Relaxed structures: I4/mmm La2O2Te(101) on Fm-3m CaS(100)

4 cells of La2O2Te(101) on 7 of CaS(100), with [13-1] along [01-3]; the film is strained by +2.9% and −2.5% in the plane and +0.2% along its normal. The learned potential PET-MAD placed the film on the substrate, for up to three pairs of terminations. DFT then relaxed up to 6 Å on each side of the interface, with the rest of the substrate held and the rest of the film rigid, and the same atoms of each slab alone.

The interface (49 Ca, 40 La, 40 O, 49 S and 20 Te atoms), relaxed in r2SCAN+rVV10:
198
Lattice="4.0193 8.0386 0 -12.0579 4.0193 0 0 0 51.2" pbc="T T F"
S -6.026 2.008 6.782
S -2.006 2.008 6.782
S -10.045 6.027 6.782
S -6.026 6.027 6.782
S -2.007 6.027 6.782
S 2.013 6.027 6.782
S -6.026 10.046 6.782
Ca -8.035 4.017 6.863
Ca -4.016 4.017 6.863
Ca 0.003 4.017 6.863
Ca -8.035 8.036 6.863
Ca -4.016 8.036 6.863
Ca 0.003 8.036 6.863
Ca -8.035 12.055 6.863
Ca -6.027 2.009 9.622
Ca -2.007 2.009 9.622
Ca -10.046 6.028 9.622
Ca -6.027 6.028 9.622
Ca -2.007 6.028 9.622
Ca 2.012 6.028 9.622
Ca -6.027 10.047 9.622
S 0 -0.001 9.657
S -8.038 4.019 9.657
S -4.019 4.019 9.657
S 0.001 4.019 9.657
S -8.038 8.038 9.657
S -4.019 8.038 9.657
S 0.001 8.038 9.657
Ca 0 0 12.479
S -6.029 2.01 12.479
S -2.01 2.01 12.479
Ca -8.039 4.019 12.479
Ca -4.019 4.019 12.479
Ca 0 4.019 12.479
S -10.048 6.029 12.479
S -6.029 6.029 12.479
S -2.01 6.029 12.479
S 2.01 6.029 12.479
Ca -8.039 8.039 12.479
Ca -4.019 8.039 12.479
Ca 0 8.039 12.479
S -6.029 10.048 12.479
S 0 0 15.322
Ca -6.029 2.01 15.322
Ca -2.01 2.01 15.322
S -8.039 4.019 15.322
S -4.019 4.019 15.322
S 0 4.019 15.322
Ca -10.048 6.029 15.322
Ca -6.029 6.029 15.322
Ca -2.01 6.029 15.322
Ca 2.01 6.029 15.322
S -8.039 8.039 15.322
S -4.019 8.039 15.322
S 0 8.039 15.322
Ca -6.029 10.048 15.322
Ca 0 0 18.164
S -6.029 2.01 18.164
S -2.01 2.01 18.164
Ca -8.039 4.019 18.164
Ca -4.019 4.019 18.164
Ca 0 4.019 18.164
S -10.048 6.029 18.164
S -6.029 6.029 18.164
S -2.01 6.029 18.164
S 2.01 6.029 18.164
Ca -8.039 8.039 18.164
Ca -4.019 8.039 18.164
Ca 0 8.039 18.164
S -6.029 10.048 18.164
S -12.051 4.018 20.941
S -8.05 4.008 20.92
Ca -1.997 2.036 20.989
S -4.024 4.03 20.998
Ca -1.992 6.016 20.988
Ca 2.022 5.974 20.983
Ca -10.028 6.083 21.034
Ca -6.04 6.064 21.032
S -8.034 8.024 20.991
S 0.005 8.041 21.014
Ca -6.07 9.987 20.978
Ca -2.001 10.044 20.993
S 0.01 4.017 21.059
S -4.012 8.037 21.072
Ca -0.062 0.064 23.621
Ca -8.065 3.995 23.564
S -1.982 1.992 23.803
Ca -3.926 3.908 23.817
S -1.995 6.047 23.791
S 2.034 6.035 23.787
Ca -0.049 8.147 23.808
S -6.046 10.052 23.82
S -6.051 2.084 23.86
S -6.036 5.952 23.927
S -10.024 5.891 23.954
Ca -4.04 8.063 23.954
Ca 0.13 3.913 24.13
Ca -7.91 8.035 24.763
O -3.845 3.883 26.392
La -6.11 4.268 26.491
O 0.16 4.674 26.475
La -6.108 11.224 26.539
La -2.105 5.38 26.579
La 1.903 6.262 26.615
O -7.9 9.539 26.598
O -7.904 2.816 26.7
Te -4.761 7.122 27.622
Te -0.698 8.115 27.582
Te -0.692 0.943 27.688
Te -8.754 6.033 27.717
O -5.843 3.516 28.66
O -1.871 4.478 28.692
O 2.115 5.437 28.729
O -5.919 10.496 28.689
La -3.598 2.922 28.885
La 0.401 3.858 28.91
La -7.632 8.885 28.948
La -3.6 9.964 28.888
La -10.355 4.162 30.305
La -6.328 5.181 30.304
La -2.307 6.186 30.326
La 1.708 7.175 30.322
O -8.04 3.548 30.61
O -4.018 4.549 30.607
O -0.025 5.546 30.616
O -8.06 10.569 30.632
Te -1.079 2.074 31.602
Te -9.118 7.098 31.602
Te -5.099 8.103 31.602
Te -1.079 9.108 31.602
O -10.214 3.621 32.586
O -6.195 4.626 32.586
O -2.176 5.631 32.586
O 1.843 6.636 32.586
La -7.919 3.034 32.941
La -3.9 4.039 32.941
La 0.119 5.044 32.941
La -7.919 10.068 32.941
La -10.681 5.306 34.196
La -6.661 6.311 34.196
La -2.642 7.316 34.196
La 1.377 8.321 34.196
O -8.389 4.721 34.551
O -4.369 5.726 34.551
O -0.35 6.73 34.551
O 3.669 7.735 34.551
Te -5.461 2.246 35.533
Te -1.442 3.251 35.533
Te -9.48 8.275 35.533
Te -5.461 9.28 35.533
O -10.577 4.798 36.517
O -6.557 5.803 36.517
O -2.538 6.808 36.517
O 1.481 7.812 36.517
La -8.281 4.211 36.872
La -4.262 5.216 36.872
La -0.243 6.221 36.872
La -8.281 11.245 36.872
La -3.004 1.459 38.128
La 1.015 2.464 38.128
La -7.023 7.488 38.128
La -3.004 8.493 38.128
O -0.712 0.874 38.482
O -8.751 5.898 38.482
O -4.731 6.903 38.482
O -0.712 7.907 38.482
Te -5.823 3.423 39.464
Te -1.804 4.428 39.464
Te 2.216 5.433 39.464
Te -5.823 10.457 39.464
O -10.911 5.97 40.438
O -6.891 6.975 40.438
O -2.872 7.98 40.438
O 1.147 8.985 40.438
La -0.567 0.31 40.737
La -8.606 5.334 40.737
La -4.586 6.339 40.737
La -0.567 7.344 40.737
La -3.309 2.612 42.12
La 0.711 3.617 42.12
La -7.328 8.641 42.12
La -3.309 9.646 42.12
O -1.008 1.997 42.371
O -9.047 7.021 42.371
O -5.027 8.026 42.371
O -1.008 9.03 42.371
Te -10.148 3.481 43.425
Te -6.129 4.486 43.425
Te -2.11 5.491 43.425
Te 1.91 6.495 43.425
O -3.078 1.755 44.331
O 0.942 2.759 44.331
O -7.097 7.784 44.331
O -3.078 8.788 44.331
La -0.823 1.305 44.474
La -8.861 6.33 44.474
La -4.842 7.334 44.474
La -0.823 8.339 44.474

The strained slab of I4/mmm La2O2Te(101) alone (40 La, 40 O and 20 Te atoms), relaxed in r2SCAN+rVV10:
100
Lattice="4.0193 8.0386 0 -12.0579 4.0193 0 0 0 32" pbc="T T F"
La -6.08 4.177 7.039
La -2.061 5.182 7.039
La 1.959 6.187 7.039
La -6.08 11.211 7.039
O -7.847 2.724 7.16
O -3.828 3.729 7.16
O 0.192 4.734 7.16
O -7.847 9.758 7.16
Te -0.752 0.959 8.13
Te -8.791 5.983 8.13
Te -4.771 6.988 8.13
Te -0.752 7.992 8.13
O -5.891 3.469 9.136
O -1.871 4.474 9.136
O 2.148 5.479 9.136
O -5.891 10.503 9.136
La -3.592 2.854 9.38
La 0.428 3.859 9.38
La -7.611 8.883 9.38
La -3.592 9.888 9.38
La -10.349 4.155 10.773
La -6.33 5.16 10.773
La -2.311 6.165 10.773
La 1.709 7.17 10.773
O -8.045 3.518 11.085
O -4.026 4.523 11.085
O -0.007 5.528 11.085
O -8.045 10.552 11.085
Te -1.076 2.055 12.066
Te -9.115 7.079 12.066
Te -5.096 8.084 12.066
Te -1.076 9.088 12.066
O -10.211 3.602 13.05
O -6.192 4.606 13.05
O -2.173 5.611 13.05
O 1.847 6.616 13.05
La -7.916 3.015 13.405
La -3.897 4.02 13.405
La 0.123 5.024 13.405
La -7.916 10.049 13.405
La -10.677 5.287 14.661
La -6.658 6.292 14.661
La -2.639 7.296 14.661
La 1.381 8.301 14.661
O -8.385 4.701 15.015
O -4.366 5.706 15.015
O -0.347 6.711 15.015
O 3.673 7.716 15.015
Te -5.458 2.227 15.997
Te -1.438 3.232 15.997
Te -9.477 8.256 15.997
Te -5.458 9.261 15.997
O -10.574 4.779 16.981
O -6.554 5.784 16.981
O -2.535 6.788 16.981
O 1.484 7.793 16.981
La -8.278 4.192 17.336
La -4.259 5.197 17.336
La -0.239 6.202 17.336
La -8.278 11.226 17.336
La -3.001 1.44 18.592
La 1.018 2.444 18.592
La -7.02 7.469 18.592
La -3.001 8.473 18.592
O -0.709 0.854 18.946
O -8.748 5.878 18.946
O -4.728 6.883 18.946
O -0.709 7.888 18.946
Te -5.82 3.404 19.928
Te -1.801 4.409 19.928
Te 2.219 5.413 19.928
Te -5.82 10.438 19.928
O -10.908 5.951 20.902
O -6.888 6.955 20.902
O -2.869 7.96 20.902
O 1.15 8.965 20.902
La -0.564 0.291 21.201
La -8.603 5.315 21.201
La -4.583 6.32 21.201
La -0.564 7.324 21.201
La -3.305 2.593 22.584
La 0.714 3.598 22.584
La -7.325 8.622 22.584
La -3.305 9.627 22.584
O -1.005 1.977 22.835
O -9.043 7.001 22.835
O -5.024 8.006 22.835
O -1.005 9.011 22.835
Te -10.145 3.462 23.889
Te -6.126 4.466 23.889
Te -2.107 5.471 23.889
Te 1.913 6.476 23.889
O -3.075 1.735 24.795
O 0.945 2.74 24.795
O -7.094 7.764 24.795
O -3.075 8.769 24.795
La -0.819 1.286 24.938
La -8.858 6.31 24.938
La -4.839 7.315 24.938
La -0.819 8.32 24.938
